Relaxed point defects in TiTeSe3Li3Na (P212121)

Each is one defect in a periodic cell, named by the atoms that it adds and removes. Nearby atoms may have rearranged, and its site needn't be the most stable one. Unless it was free, the lattice is the bulk crystal's, which may come from another functional.

Te in place of one Ti atom (Li24Na8Se24Te9Ti7, charge -1, atomic moments summing to 0.6 μB), loosely relaxed in r2SCAN+rVV10:
72
Lattice="0 8.5368 -6.9682 0 8.5368 6.9682 15.01 0 0" pbc="T T T"
Se 12.619 8.643 -6.801
Li 2.371 8.432 -6.196
Na 7.553 8.439 -5.181
Li 1.055 6.231 -4.411
Te 1.901 10.818 -4.251
Li 12.326 8.817 -4.154
Se 13.635 6.494 -3.772
Te 9.937 12.617 -3.473
Se 6.429 10.581 -3.37
Te 2.531 8.141 -3.324
Se 9.86 8.547 -3.326
Se 13.757 10.728 -3.346
Se 6.293 6.247 -3.234
Li 4.818 4.098 -2.799
Li 5.107 8.47 -2.774
Li 4.891 12.718 -2.756
Li 8.767 6.372 -2.637
Ti 8.725 10.509 -2.603
Na 14.826 8.581 -1.853
Na 0.105 12.887 -1.934
Na 0.091 4.316 -1.767
Ti 6.258 6.218 -0.85
Li 6.252 2.115 -0.826
Li 6.227 10.651 -0.788
Ti 6.259 14.804 -0.838
Li 10.133 8.36 -0.717
Li 9.851 12.772 -0.667
Li 9.943 4.217 -0.608
Se 8.732 1.999 -0.192
Se 5.087 4.265 -0.169
Se 8.725 10.534 -0.211
Se 8.534 6.286 -0.061
Se 5.125 12.836 -0.126
Te 12.462 13.034 -0.09
Se 8.529 14.872 -0.03
Se 0.91 15.022 0.023
Te 4.986 16.897 -0.015
Se 1.433 2.235 0.115
Te 12.559 4.324 0.052
Se 0.914 6.489 0.071
Te 5.047 8.318 0.057
Se 12.527 8.491 0.122
Se 1.273 10.817 0.086
Li 2.363 8.555 0.506
Li 13.759 10.685 0.615
Li 2.635 13.022 0.575
Li 2.696 4.611 0.794
Ti 13.648 15.14 0.813
Ti 13.657 6.526 0.855
Li 14.031 2.13 1.1
Na 7.364 4.168 1.751
Na 7.653 8.42 1.788
Na 7.426 12.703 1.756
Ti 1.264 10.841 2.482
Li 1.115 6.564 2.622
Li 12.348 8.749 2.719
Li 12.592 12.793 2.678
Li 12.598 4.223 2.879
Se 13.67 6.562 3.243
Se 2.411 12.771 3.237
Se 13.996 10.766 3.271
Te 2.488 8.776 3.387
Se 2.613 4.821 3.45
Te 10.029 12.612 3.537
Se 6.515 10.572 3.58
Se 6.337 6.308 3.747
Se 9.957 8.552 3.692
Li 5.085 8.497 4.136
Li 8.796 6.411 4.369
Ti 8.787 10.505 4.389
Na 14.893 8.698 5.214
Li 10.205 8.382 6.332

Te in place of one Ti atom (Li24Na8Se24Te9Ti7, charge -3, atomic moments summing to 0.6 μB), relaxed in r2SCAN+rVV10:
72
Lattice="0 8.5368 -6.9682 0 8.5368 6.9682 15.01 0 0" pbc="T T T"
Se 12.611 8.617 -6.878
Li 2.172 8.922 -5.816
Na 7.54 8.49 -5.185
Li 1.024 6.173 -4.482
Li 12.392 8.875 -4.252
Se 13.607 6.475 -3.813
Te 2.96 10.659 -3.506
Se 13.844 10.672 -3.46
Te 9.962 12.744 -3.476
Se 9.906 8.579 -3.353
Se 6.576 10.63 -3.408
Se 6.301 6.309 -3.226
Te 2.498 7.84 -3.071
Li 5.07 8.574 -2.763
Li 4.722 4.197 -2.73
Li 4.852 12.749 -2.698
Li 8.77 6.431 -2.635
Ti 8.834 10.575 -2.619
Na 0.078 12.76 -1.995
Na 14.724 8.58 -1.876
Na 0.184 4.191 -1.791
Li 6.276 10.729 -0.856
Li 6.163 2.172 -0.761
Ti 6.251 6.291 -0.836
Ti 6.218 14.864 -0.804
Li 10.115 8.408 -0.737
Li 9.857 12.853 -0.667
Li 9.929 4.263 -0.589
Se 1.372 2.195 -0.283
Se 8.682 2.057 -0.168
Se 8.756 10.602 -0.214
Se 5.048 4.374 -0.109
Se 8.541 6.344 -0.054
Se 5.142 12.861 -0.099
Te 12.452 12.979 -0.104
Te 12.526 4.245 -0.005
Se 0.786 6.417 0.04
Se 1.198 10.755 0.022
Se 8.506 14.932 -0.007
Se 0.906 15.059 0.019
Te 4.881 16.913 0.046
Te 5.113 8.438 0.057
Se 12.44 8.477 0.139
Li 2.34 8.447 0.213
Li 2.555 12.993 0.405
Li 13.719 10.635 0.599
Ti 13.563 6.471 0.823
Ti 13.639 15.125 0.764
Li 14.339 2.144 1.083
Li 2.502 3.862 1.112
Na 7.359 4.26 1.769
Na 7.655 8.489 1.802
Na 7.398 12.743 1.783
Ti 1.27 10.758 2.408
Li 1.043 6.431 2.527
Li 12.368 8.7 2.735
Li 12.604 12.762 2.659
Li 12.624 4.087 2.81
Se 2.458 12.714 3.047
Te 2.518 8.626 3.149
Se 13.612 6.49 3.222
Se 13.983 10.713 3.185
Te 9.997 12.646 3.542
Se 2.56 4.836 3.571
Se 6.458 10.622 3.627
Se 9.919 8.618 3.713
Se 6.307 6.38 3.776
Li 4.993 8.546 4.203
Li 8.754 6.481 4.399
Ti 8.734 10.561 4.414
Na 0.035 8.75 5.204
Li 10.196 8.444 6.357

Na in place of one Se atom (Li24Na9Se23Te8Ti8, charge +1), loosely relaxed in r2SCAN+rVV10:
72
Lattice="0 8.5368 -6.9682 0 8.5368 6.9682 15.01 0 0" pbc="T T T"
Se 12.587 8.566 -6.833
Li 2.294 8.423 -6.11
Na 7.549 8.44 -5.216
Li 1.152 6.403 -4.241
Li 12.288 8.803 -4.208
Ti 1.361 10.828 -4.206
Se 13.656 6.585 -3.71
Se 14.039 10.778 -3.64
Se 2.366 4.251 -3.454
Te 2.493 8.626 -3.374
Te 9.955 12.583 -3.448
Se 6.286 6.252 -3.288
Se 9.892 8.52 -3.308
Se 6.447 10.529 -3.341
Li 4.925 4.075 -2.94
Li 5.094 8.452 -2.788
Li 8.784 6.341 -2.678
Li 4.785 12.552 -2.743
Ti 8.736 10.467 -2.574
Na 14.882 4.635 -1.882
Na 0.145 12.907 -1.788
Na 14.818 8.681 -1.727
Li 6.311 2.018 -0.874
Ti 6.265 6.159 -0.916
Ti 6.127 14.764 -0.854
Li 6.201 10.596 -0.754
Na 2.68 2.623 -0.667
Li 9.92 4.162 -0.666
Li 10.142 8.326 -0.685
Li 9.841 12.751 -0.634
Se 5.111 4.172 -0.26
Se 8.75 1.937 -0.231
Se 8.704 10.489 -0.181
Se 8.507 6.233 -0.091
Se 5.027 12.781 -0.117
Se 8.403 14.834 -0.082
Te 12.535 4.405 0.038
Te 12.483 13.006 -0.02
Te 4.881 16.915 -0.036
Se 0.958 6.555 0.097
Te 4.943 8.176 0.066
Se 0.964 14.996 0.127
Se 12.544 8.544 0.191
Se 1.201 10.89 0.309
Li 2.297 8.665 0.655
Li 13.918 2.106 0.764
Li 2.65 13.017 0.806
Li 3.452 5.714 0.942
Ti 13.691 6.574 0.878
Li 13.711 10.702 0.865
Ti 13.68 15.117 0.872
Na 7.374 4.084 1.745
Na 7.423 12.664 1.709
Na 7.618 8.351 1.761
Li 1.131 6.403 2.671
Ti 1.204 10.858 2.689
Li 12.571 4.261 2.84
Li 12.282 8.717 2.797
Li 12.569 12.85 2.775
Se 2.545 4.356 3.036
Se 13.684 6.512 3.263
Te 2.421 8.731 3.54
Se 6.501 10.522 3.534
Se 13.952 10.779 3.474
Te 10.005 12.561 3.492
Se 6.18 6.208 3.728
Se 9.895 8.455 3.658
Li 5.084 8.476 4.103
Li 8.671 6.331 4.326
Ti 8.783 10.444 4.344
Na 14.759 8.453 5.145
Li 10.149 8.286 6.277

Na in place of one Se atom (Li24Na9Se23Te8Ti8, charge +3), loosely relaxed in r2SCAN+rVV10:
72
Lattice="0 8.5368 -6.9682 0 8.5368 6.9682 15.01 0 0" pbc="T T T"
Se 12.656 8.674 -6.707
Li 3.232 7.377 -5.655
Na 7.536 8.563 -5.229
Li 1.018 6.288 -4.183
Li 12.133 8.653 -4.122
Se 13.554 6.445 -3.695
Te 9.899 12.634 -3.479
Se 2.376 12.738 -3.458
Se 6.22 6.415 -3.3
Se 9.786 8.582 -3.301
Se 6.379 10.638 -3.281
Te 2.414 8.522 -3.241
Se 14.061 10.735 -3.194
Li 4.957 4.238 -3.084
Li 8.731 6.391 -2.689
Li 5.088 8.601 -2.654
Ti 8.682 10.55 -2.554
Ti 1.346 10.79 -2.649
Li 4.825 12.621 -2.631
Na 14.83 4.411 -1.937
Na 14.596 8.208 -1.769
Na 14.941 13.366 -1.739
Na 3.17 2.25 -1.439
Li 6.403 2.258 -0.909
Ti 6.227 6.226 -0.926
Ti 6.156 14.884 -0.904
Li 10.051 8.359 -0.715
Li 6.208 10.735 -0.657
Li 9.792 12.852 -0.688
Li 9.992 4.239 -0.639
Se 4.988 4.263 -0.32
Se 8.788 2.031 -0.244
Se 8.722 10.587 -0.164
Se 8.457 6.255 -0.105
Se 1.184 10.852 -0.086
Te 12.43 13.152 -0.086
Se 8.405 14.951 -0.124
Se 5.014 12.979 -0.011
Se 0.967 6.317 0.12
Se 12.485 8.31 0.116
Li 2.293 8.499 0.058
Te 12.622 4.146 0.171
Te 4.997 8.259 0.157
Se 1.018 15.178 0.232
Li 13.54 10.64 0.472
Li 2.54 13.014 0.468
Ti 13.689 6.402 0.889
Ti 13.694 15.177 0.905
Li 3.625 5.818 1.149
Li 13.97 2.043 1.252
Na 7.338 4.108 1.71
Na 7.702 8.458 1.736
Na 7.492 12.785 1.703
Ti 1.197 10.762 2.392
Li 12.526 12.754 2.627
Li 1.088 6.276 2.675
Li 12.227 8.643 2.668
Li 12.53 4.222 3.011
Se 13.975 10.698 3.157
Se 13.655 6.508 3.269
Te 2.394 8.669 3.27
Se 2.341 12.664 3.264
Se 6.512 10.652 3.513
Te 10.036 12.662 3.515
Se 6.145 6.233 3.684
Se 9.917 8.539 3.66
Li 5.133 8.543 3.906
Li 8.673 6.416 4.271
Ti 8.808 10.535 4.332
Na 14.701 8.534 5.078
Li 10.192 8.391 6.277
Te 4.973 8.597 6.783

Na in place of one Se atom (Li24Na9Se23Te8Ti8, charge +2, atomic moments summing to 0.9 μB), loosely relaxed in r2SCAN+rVV10:
72
Lattice="0 8.5368 -6.9682 0 8.5368 6.9682 15.01 0 0" pbc="T T T"
Se 12.632 8.681 -6.704
Li 2.733 8.115 -5.754
Na 7.529 8.555 -5.214
Li 1.072 6.281 -4.206
Li 12.206 8.701 -4.077
Se 13.569 6.432 -3.698
Te 9.896 12.638 -3.469
Se 6.291 6.411 -3.275
Se 9.82 8.588 -3.3
Se 6.397 10.607 -3.288
Se 14.007 10.688 -3.206
Li 4.949 4.291 -3.089
Te 2.42 8.412 -3.113
Li 8.77 6.401 -2.653
Li 5.07 8.56 -2.66
Ti 1.341 10.806 -2.658
Li 4.813 12.618 -2.66
Ti 8.694 10.546 -2.558
Na 14.881 4.371 -1.978
Na 14.602 8.204 -1.758
Na 14.971 13.329 -1.747
Na 3.265 2.215 -1.619
Li 6.372 2.196 -0.879
Ti 6.256 6.219 -0.904
Ti 6.161 14.848 -0.875
Li 10.068 8.367 -0.706
Li 6.216 10.677 -0.678
Li 9.799 12.851 -0.678
Li 9.992 4.234 -0.613
Se 5.007 4.248 -0.326
Se 8.766 2.03 -0.228
Se 8.73 10.579 -0.168
Se 8.492 6.256 -0.071
Se 1.233 10.911 -0.122
Se 5.079 12.898 -0.053
Te 12.431 13.141 -0.087
Se 8.422 14.949 -0.093
Te 12.625 4.128 0.14
Se 0.946 6.316 0.125
Se 12.483 8.307 0.125
Li 2.287 8.543 0.058
Te 5.016 8.231 0.178
Se 0.974 15.196 0.193
Li 13.587 10.638 0.489
Li 2.628 13.113 0.576
Ti 13.674 6.382 0.892
Ti 13.663 15.182 0.905
Li 3.478 5.75 1.047
Li 13.953 2.043 1.265
Na 7.321 4.113 1.73
Na 7.707 8.452 1.749
Na 7.491 12.769 1.718
Ti 1.199 10.78 2.353
Li 12.532 12.73 2.632
Li 1.09 6.26 2.687
Li 12.252 8.654 2.673
Li 12.543 4.169 3
Se 13.936 10.681 3.141
Se 13.633 6.473 3.274
Te 2.39 8.609 3.272
Se 2.392 12.679 3.256
Se 2.413 4.188 3.407
Se 6.498 10.631 3.54
Te 10.026 12.649 3.539
Se 6.203 6.224 3.712
Se 9.92 8.559 3.68
Li 5.092 8.486 3.898
Li 8.701 6.43 4.307
Ti 8.79 10.539 4.351
Na 14.706 8.538 5.021
Li 10.19 8.405 6.302
Te 4.951 8.524 6.819

Na in place of one Te atom (Li24Na9Se24Te7Ti8, charge +1), loosely relaxed in r2SCAN+rVV10:
72
Lattice="0 8.5368 -6.9682 0 8.5368 6.9682 15.01 0 0" pbc="T T T"
Se 12.541 8.534 -6.726
Na 7.751 8.4 -5.267
Ti 1.209 10.896 -4.417
Li 1.319 6.619 -4.321
Li 12.352 8.717 -4.109
Se 13.854 6.589 -3.653
Se 6.489 10.516 -3.455
Se 14.014 10.707 -3.475
Te 10.005 12.551 -3.478
Se 6.236 6.129 -3.337
Se 9.93 8.473 -3.302
Li 5.076 8.353 -3.183
Li 5.027 12.711 -2.993
Li 4.814 3.971 -2.795
Li 8.715 6.329 -2.697
Ti 8.782 10.446 -2.636
Na 0.081 4.411 -1.693
Na 14.921 8.612 -1.67
Na 3.236 10.595 -1.706
Na 0.063 12.927 -1.717
Ti 6.161 6.18 -0.957
Li 6.32 10.591 -0.884
Ti 6.227 14.715 -0.888
Li 6.273 2.058 -0.788
Li 9.881 4.231 -0.7
Li 10.163 8.289 -0.679
Li 9.922 12.693 -0.669
Te 4.838 8.342 -0.267
Se 5.027 12.713 -0.306
Se 8.775 1.964 -0.237
Se 5.064 4.225 -0.174
Se 8.742 10.47 -0.241
Se 8.415 6.296 -0.132
Se 8.492 14.746 -0.105
Te 12.481 4.476 0.053
Te 12.514 13.015 0.078
Se 1.007 15.078 0.1
Se 1.232 2.241 0.157
Se 0.993 6.501 0.17
Se 12.594 8.544 0.199
Te 5.041 16.801 0.156
Se 1.261 10.795 0.332
Li 2.647 4.434 0.673
Li 13.738 2.154 0.848
Li 2.659 13.076 0.765
Ti 13.707 6.573 0.93
Li 2.369 8.499 0.887
Li 13.753 10.7 0.867
Ti 13.746 15.135 0.924
Na 7.462 4.117 1.66
Na 7.524 8.417 1.712
Na 7.373 12.585 1.683
Ti 1.278 10.896 2.733
Li 1.215 6.363 2.763
Li 12.301 8.74 2.794
Li 12.635 4.26 2.869
Li 12.618 12.909 2.894
Se 13.717 6.536 3.318
Se 2.507 4.208 3.393
Se 14.005 10.818 3.434
Se 2.391 12.903 3.365
Te 9.987 12.57 3.468
Se 9.9 8.492 3.626
Te 2.446 8.732 3.642
Se 6.472 10.517 3.583
Se 6.281 6.333 3.692
Li 8.767 6.332 4.289
Li 5.086 8.51 4.257
Ti 8.771 10.46 4.343
Na 14.685 8.631 5.223
Li 10.174 8.3 6.239
Li 2.429 8.615 6.669

Na in place of one Te atom (Li24Na9Se24Te7Ti8, charge +3), loosely relaxed in r2SCAN+rVV10:
72
Lattice="0 8.5368 -6.9682 0 8.5368 6.9682 15.01 0 0" pbc="T T T"
Se 12.402 8.517 -6.895
Te 4.931 8.291 -6.752
Na 7.692 8.404 -5.268
Li 1.081 6.355 -4.475
Li 12.14 8.786 -4.259
Se 13.733 6.702 -3.747
Se 14.033 10.889 -3.69
Na 4.491 8.307 -3.519
Te 9.881 12.681 -3.518
Se 6.453 10.466 -3.354
Se 6.335 6.101 -3.299
Se 9.779 8.47 -3.229
Li 4.82 3.862 -2.9
Li 8.829 6.108 -2.72
Li 4.679 12.626 -2.724
Ti 8.746 10.552 -2.644
Na 0.037 4.528 -1.816
Li 7.354 8.328 -1.823
Na 14.726 8.809 -1.736
Na 0.189 12.873 -1.664
Ti 6.145 5.999 -0.932
Li 6.331 1.923 -0.818
Li 6.135 10.656 -0.794
Ti 6.112 14.699 -0.779
Li 9.942 4.114 -0.622
Li 10.172 8.324 -0.621
Li 9.873 12.725 -0.648
Se 8.639 10.436 -0.254
Se 8.786 1.884 -0.215
Se 5.089 4.008 -0.247
Te 4.892 8.19 -0.244
Se 8.413 6.254 -0.147
Se 4.985 12.731 -0.099
Te 12.518 13.039 -0.053
Se 8.399 14.725 -0.053
Se 0.944 15.218 0.025
Se 1.134 2.507 0.142
Te 12.661 4.41 0.228
Se 12.561 8.584 0.231
Se 1.262 10.799 0.244
Se 0.985 6.432 0.27
Li 2.865 4.521 0.632
Li 2.612 13.092 0.662
Li 13.749 1.857 0.76
Li 2.435 8.597 0.84
Li 13.75 10.75 0.836
Ti 13.668 15.193 0.805
Ti 13.705 6.651 0.975
Na 7.288 4.09 1.738
Na 7.43 12.548 1.742
Na 7.428 8.282 1.801
Ti 0.334 3.842 1.919
Ti 1.253 10.986 2.628
Li 12.193 8.889 2.816
Li 12.627 12.958 2.751
Li 1.335 6.643 2.865
Li 12.47 4.351 3.14
Se 2.271 4.335 3.205
Se 13.836 6.471 3.338
Se 2.391 12.979 3.291
Se 13.995 10.891 3.385
Te 10.113 12.429 3.505
Se 9.847 8.363 3.621
Te 2.492 8.942 3.647
Se 6.518 10.45 3.577
Se 6.076 6.217 3.8
Li 5.082 8.493 4.296
Li 8.559 6.335 4.355
Ti 8.801 10.367 4.36
Na 14.656 8.688 5.119
Li 10.033 8.172 6.218
Li 2.375 8.828 6.552

Na in place of one Te atom (Li24Na9Se24Te7Ti8, charge +2, atomic moments summing to 0.8 μB), loosely relaxed in r2SCAN+rVV10:
72
Lattice="0 8.5368 -6.9682 0 8.5368 6.9682 15.01 0 0" pbc="T T T"
Se 12.394 8.53 -6.868
Na 7.693 8.397 -5.273
Li 1.062 6.379 -4.464
Li 12.219 8.885 -4.205
Se 13.713 6.688 -3.737
Se 13.997 10.86 -3.646
Na 4.469 8.303 -3.516
Te 9.874 12.683 -3.521
Se 6.464 10.454 -3.371
Se 6.34 6.1 -3.3
Se 9.79 8.478 -3.239
Li 4.797 3.861 -2.89
Li 8.842 6.117 -2.72
Ti 8.751 10.556 -2.655
Li 4.569 12.677 -2.736
Na 0.031 4.517 -1.809
Li 7.37 8.335 -1.82
Na 14.731 8.82 -1.716
Na 0.188 12.843 -1.707
Ti 6.154 6.001 -0.932
Li 6.317 1.929 -0.819
Li 6.125 10.668 -0.825
Ti 6.116 14.691 -0.792
Li 9.986 4.111 -0.626
Li 10.222 8.346 -0.624
Li 9.885 12.717 -0.65
Se 8.627 10.438 -0.263
Se 8.778 1.888 -0.218
Se 5.083 4.024 -0.244
Se 8.422 6.257 -0.153
Te 4.911 8.199 -0.246
Se 4.978 12.736 -0.098
Se 8.403 14.721 -0.058
Se 1.103 2.518 0.044
Te 12.517 13.024 -0.044
Se 0.931 15.224 0.037
Te 12.625 4.373 0.228
Se 1.054 6.465 0.228
Se 12.59 8.499 0.246
Te 4.931 16.817 0.201
Se 1.27 10.811 0.253
Li 2.58 13.114 0.643
Li 2.822 4.454 0.665
Li 13.776 1.855 0.803
Li 2.42 8.595 0.836
Li 13.738 10.697 0.82
Ti 13.652 15.195 0.816
Ti 13.778 6.542 1.012
Na 7.28 4.089 1.735
Na 7.423 12.546 1.742
Na 7.451 8.289 1.788
Ti 0.243 3.924 1.858
Ti 1.252 10.999 2.63
Li 12.259 8.768 2.81
Li 12.63 12.945 2.751
Li 1.363 6.618 2.871
Se 2.264 4.333 3.211
Li 12.49 4.328 3.165
Se 2.397 13.005 3.269
Se 13.835 6.514 3.399
Se 13.987 10.885 3.359
Te 10.1 12.426 3.487
Se 9.854 8.374 3.621
Te 2.493 8.949 3.641
Se 6.51 10.445 3.575
Se 6.087 6.216 3.789
Li 5.067 8.481 4.281
Li 8.567 6.341 4.351
Ti 8.795 10.366 4.359
Na 14.671 8.757 5.163
Li 10.05 8.18 6.22
Li 2.342 8.892 6.613

Na in place of one Ti atom (Li24Na9Se24Te8Ti7, charge -3), loosely relaxed in r2SCAN+rVV10:
72
Lattice="0 8.5368 -6.9682 0 8.5368 6.9682 15.01 0 0" pbc="T T T"
Se 12.626 8.701 -6.825
Li 2.287 8.637 -5.917
Na 7.498 8.419 -5.169
Li 1.125 6.31 -4.329
Li 12.344 8.902 -4.182
Na 1.49 10.819 -3.889
Se 13.612 6.534 -3.773
Te 9.909 12.622 -3.477
Se 6.428 10.558 -3.36
Se 9.848 8.545 -3.344
Se 13.715 10.76 -3.334
Se 6.339 6.224 -3.234
Te 2.521 8.207 -3.16
Li 4.751 4.139 -2.782
Li 5.057 8.419 -2.762
Li 4.773 12.756 -2.747
Li 8.804 6.35 -2.633
Ti 8.715 10.506 -2.612
Na 0.055 12.994 -1.965
Na 14.749 8.564 -1.9
Na 0.347 4.118 -1.676
Li 6.205 2.096 -0.808
Ti 6.298 6.203 -0.846
Li 6.226 10.639 -0.798
Ti 6.253 14.8 -0.828
Li 10.148 8.352 -0.733
Li 9.855 12.766 -0.67
Li 9.97 4.176 -0.579
Se 8.707 1.978 -0.176
Se 5.086 4.28 -0.158
Se 8.727 10.526 -0.214
Se 8.586 6.254 -0.054
Li 2.374 8.549 -0.054
Se 1.209 10.863 -0.062
Se 5.161 12.818 -0.106
Te 12.434 13.098 -0.08
Te 12.572 4.307 0.014
Se 8.532 14.869 -0.006
Te 4.921 16.855 -0.016
Se 0.879 6.446 0.072
Te 5.144 8.294 0.082
Se 12.498 8.494 0.137
Se 0.921 15.117 0.077
Se 1.424 2.236 0.152
Li 2.583 13.071 0.35
Li 13.723 10.713 0.512
Ti 13.657 6.512 0.842
Ti 13.661 15.21 0.818
Li 2.559 4.315 1.034
Li 14.143 2.164 1.133
Na 7.309 4.159 1.776
Na 7.697 8.385 1.811
Na 7.421 12.682 1.779
Ti 1.294 10.838 2.315
Li 1.195 6.491 2.623
Li 12.426 8.753 2.736
Li 12.655 12.811 2.684
Li 12.599 4.209 2.845
Se 2.479 12.746 3.035
Te 2.562 8.785 3.106
Se 13.679 6.563 3.231
Se 14.044 10.767 3.194
Te 10.044 12.573 3.541
Se 2.553 4.743 3.554
Se 6.522 10.542 3.6
Se 9.977 8.541 3.717
Se 6.357 6.305 3.758
Li 5.021 8.457 4.14
Li 8.798 6.41 4.401
Ti 8.783 10.482 4.408
Na 0.189 8.906 5.307
Li 10.232 8.373 6.371

Na in place of one Ti atom (Li24Na9Se24Te8Ti7, charge -2, atomic moments summing to 0.6 μB), loosely relaxed in r2SCAN+rVV10:
72
Lattice="0 8.5368 -6.9682 0 8.5368 6.9682 15.01 0 0" pbc="T T T"
Se 12.614 8.669 -6.838
Li 2.31 8.595 -5.991
Na 7.524 8.431 -5.177
Li 1.077 6.298 -4.359
Li 12.317 8.855 -4.195
Na 1.501 10.857 -3.935
Se 13.605 6.524 -3.785
Te 9.945 12.613 -3.477
Se 6.443 10.578 -3.362
Se 13.763 10.711 -3.359
Se 9.851 8.537 -3.338
Se 6.291 6.25 -3.236
Te 2.49 8.225 -3.164
Li 4.783 4.106 -2.792
Li 5.082 8.479 -2.755
Li 4.821 12.73 -2.748
Li 8.773 6.353 -2.643
Ti 8.733 10.502 -2.605
Na 0.085 12.997 -1.939
Na 14.704 8.526 -1.847
Na 0.3 4.131 -1.686
Li 6.218 2.102 -0.811
Ti 6.271 6.208 -0.848
Li 6.244 10.648 -0.79
Ti 6.255 14.797 -0.83
Li 10.14 8.344 -0.728
Li 9.86 12.769 -0.664
Li 9.958 4.192 -0.596
Se 8.713 1.99 -0.178
Se 5.076 4.277 -0.167
Se 8.737 10.525 -0.211
Se 8.556 6.262 -0.064
Se 5.155 12.822 -0.11
Te 12.459 13.058 -0.088
Te 12.569 4.32 0.009
Li 2.368 8.552 0.006
Se 1.228 10.859 -0.024
Se 8.531 14.869 -0.011
Te 4.935 16.865 -0.016
Se 0.887 6.451 0.065
Te 5.117 8.31 0.087
Se 0.921 15.106 0.066
Se 1.397 2.254 0.187
Se 12.495 8.493 0.156
Li 2.605 13.071 0.403
Li 13.741 10.693 0.575
Ti 13.65 15.183 0.805
Ti 13.657 6.515 0.85
Li 2.618 4.371 0.965
Li 14.057 2.135 1.073
Na 7.33 4.169 1.763
Na 7.696 8.384 1.815
Na 7.42 12.694 1.776
Ti 1.308 10.845 2.366
Li 1.189 6.505 2.611
Li 12.64 12.795 2.69
Li 12.627 4.207 2.828
Li 12.411 8.743 2.759
Se 2.466 12.787 3.088
Se 13.695 6.549 3.235
Te 2.557 8.788 3.185
Se 14.051 10.763 3.213
Se 2.592 4.748 3.506
Te 10.036 12.59 3.533
Se 6.52 10.552 3.593
Se 9.972 8.544 3.712
Se 6.356 6.299 3.76
Li 5.056 8.469 4.139
Li 8.805 6.406 4.393
Ti 8.786 10.49 4.402
Na 0.138 8.892 5.299
Li 10.207 8.377 6.355

Li in place of one Se atom (Li25Na8Se23Te8Ti8, charge +1), loosely relaxed in r2SCAN+rVV10:
72
Lattice="0 8.5368 -6.9682 0 8.5368 6.9682 15.01 0 0" pbc="T T T"
Se 12.622 8.527 -6.752
Li 2.382 8.726 -6.178
Na 7.623 8.364 -5.241
Ti 1.179 10.939 -4.384
Li 1.385 6.506 -4.147
Li 12.354 8.749 -4.119
Se 13.842 6.58 -3.652
Se 6.513 10.527 -3.474
Se 13.95 10.85 -3.527
Te 10.008 12.577 -3.472
Te 2.583 8.964 -3.393
Se 6.263 6.208 -3.291
Se 9.921 8.497 -3.326
Li 4.833 12.494 -3.003
Li 4.881 4.029 -2.791
Li 5.163 8.452 -2.837
Li 8.764 6.33 -2.688
Ti 8.775 10.465 -2.635
Na 0.017 4.39 -1.77
Na 14.925 8.74 -1.71
Na 0.076 12.909 -1.704
Li 3.124 15.102 -1.458
Ti 6.21 14.732 -0.967
Li 6.288 2.076 -0.885
Ti 6.247 6.199 -0.897
Li 6.188 10.649 -0.901
Li 9.874 4.179 -0.712
Li 10.157 8.332 -0.701
Li 9.928 12.712 -0.668
Se 4.846 12.855 -0.391
Se 8.759 1.92 -0.262
Se 5.14 4.213 -0.167
Se 8.683 10.519 -0.248
Se 8.515 6.267 -0.116
Se 8.45 14.767 -0.144
Te 4.959 16.838 -0.111
Te 12.457 4.506 -0.01
Se 0.962 6.506 0.031
Te 5.019 8.299 -0.029
Te 12.545 13.05 0.081
Se 1.244 2.395 0.196
Li 2.682 4.562 0.216
Se 12.575 8.6 0.157
Se 1.116 15.048 0.166
Se 1.258 10.774 0.337
Li 2.4 8.503 0.658
Li 13.734 2.208 0.815
Ti 13.693 6.614 0.841
Li 13.769 10.711 0.886
Li 2.601 12.896 0.873
Ti 13.796 15.134 0.94
Na 7.476 4.098 1.671
Na 7.64 8.412 1.696
Na 7.372 12.661 1.68
Li 1.191 6.148 2.556
Ti 1.284 10.741 2.719
Li 12.587 4.352 2.784
Li 12.327 8.729 2.773
Li 12.644 12.875 2.896
Se 13.767 6.545 3.231
Te 10.01 12.556 3.448
Se 2.41 12.726 3.437
Te 2.452 8.506 3.472
Se 6.519 10.554 3.514
Se 14.016 10.74 3.451
Se 6.184 6.22 3.618
Se 9.922 8.462 3.622
Li 5.134 8.528 3.999
Li 8.713 6.323 4.24
Ti 8.801 10.445 4.315
Na 14.854 8.589 5.245
Li 10.2 8.283 6.24
